Relaxed structures from a DFT study of the aqueous cleavage of the Si-Ge bond of SiH(GeH3)(OH)-GeH3 (a cluster model of SiGe) by F⁻; 3 further explicit waters

They can include metastable forms and fragments. Learned potentials proposed many of the starting structures.

The reactants' complex (1 F, 2 Ge, 14 H, 4 O and 1 Si atoms, charge -1, singlet), relaxed in B3LYP-D4 in a continuum of water:
22
pbc="F F F"
O 0.878 0.826 1.193
Si 1.126 1.04 -0.432
Ge 2.791 -0.444 -1.317
Ge -0.905 0.805 -1.684
F -0.386 -1.229 1.864
O -2.73 -0.134 1.589
O -0.033 -3.067 0.042
O -1.404 2.304 2.104
H 0.4 -0.026 1.483
H 1.63 2.43 -0.589
H 3.271 0.057 -2.698
H 2.251 -1.878 -1.519
H 4.025 -0.543 -0.392
H -1.952 1.873 -1.298
H -1.544 -0.582 -1.459
H -0.621 0.949 -3.197
H -1.856 -0.607 1.68
H -2.938 -0.181 0.644
H 0.664 -2.721 -0.535
H -0.158 -2.361 0.732
H -1.987 1.532 1.932
H -0.523 1.958 1.857

The products' complex (1 F, 2 Ge, 14 H, 4 O and 1 Si atoms, charge -1, singlet), relaxed in B3LYP-D4 in a continuum of water:
22
pbc="F F F"
O 1.1 0.284 -1.225
Si -0.148 0.656 -2.128
Ge -1.792 2.016 -1.02
Ge -1.472 -1.348 1.379
F 0.315 1.565 -3.431
O 1.678 1.509 1.026
O 1.771 -2.142 -0.462
O 2.557 -0.991 1.988
H -0.812 0.009 1.661
H -0.797 -0.521 -2.776
H -2.853 1.157 -0.295
H -1.158 2.938 0.047
H -2.563 2.93 -2.004
H -2.935 -1.317 1.861
H -0.714 -2.46 2.125
H -1.445 -1.636 -0.131
H 0.828 1.726 1.438
H 1.43 1.082 0.148
H 1.48 -1.238 -0.798
H 0.948 -2.641 -0.349
H 2.274 -0.077 1.761
H 2.307 -1.501 1.185

An intermediate (1 F, 2 Ge, 14 H, 4 O and 1 Si atoms, charge -1, singlet), relaxed in B3LYP-D4 in a continuum of water:
22
pbc="F F F"
O 1.559 -0.68 -0.515
Si 1.259 0.852 0.181
Ge 1.53 -0.205 2.453
Ge -0.968 1.601 0.702
F 1.118 1.519 -1.495
O -2.146 -1.597 -1.763
O -0.316 -2.573 0.152
O -0.999 0.688 -2.963
H 1.567 -0.664 -1.486
H 2.389 1.794 0.431
H 1.581 0.82 3.636
H 2.84 -1.037 2.671
H 0.42 -1.206 2.924
H -1.924 0.396 0.89
H -0.974 2.347 2.062
H -1.655 2.546 -0.32
H -1.711 -0.8 -2.138
H -1.531 -1.925 -1.071
H -0.56 -2.361 1.066
H 0.409 -1.935 -0.056
H -0.23 1.028 -2.454
H -1.658 1.396 -2.908

An intermediate (1 F, 2 Ge, 14 H, 4 O and 1 Si atoms, charge -1, singlet), relaxed in B3LYP-D4 in a continuum of water:
22
pbc="F F F"
O -0.45 -1.592 -1.333
Si -0.747 -0.093 -1.925
Ge 0.848 1.517 -1.164
Ge -2.119 1.526 1.689
F -0.59 -0.147 -3.556
O -0.951 -1.668 1.536
O 1.732 -1.153 1.789
O 2.069 -2.118 -0.738
H 0.511 -1.838 -1.162
H -2.175 0.196 -1.696
H 0.463 2.934 -1.632
H 0.97 1.511 0.369
H 2.227 1.168 -1.766
H -1.209 2.607 2.448
H -3.505 2.18 2.169
H -2.091 2.315 0.295
H -1.37 -0.771 1.647
H -0.917 -1.783 0.565
H 0.753 -1.314 1.779
H 1.819 -0.187 1.744
H 2.066 -1.747 0.183
H 2.667 -1.544 -1.241
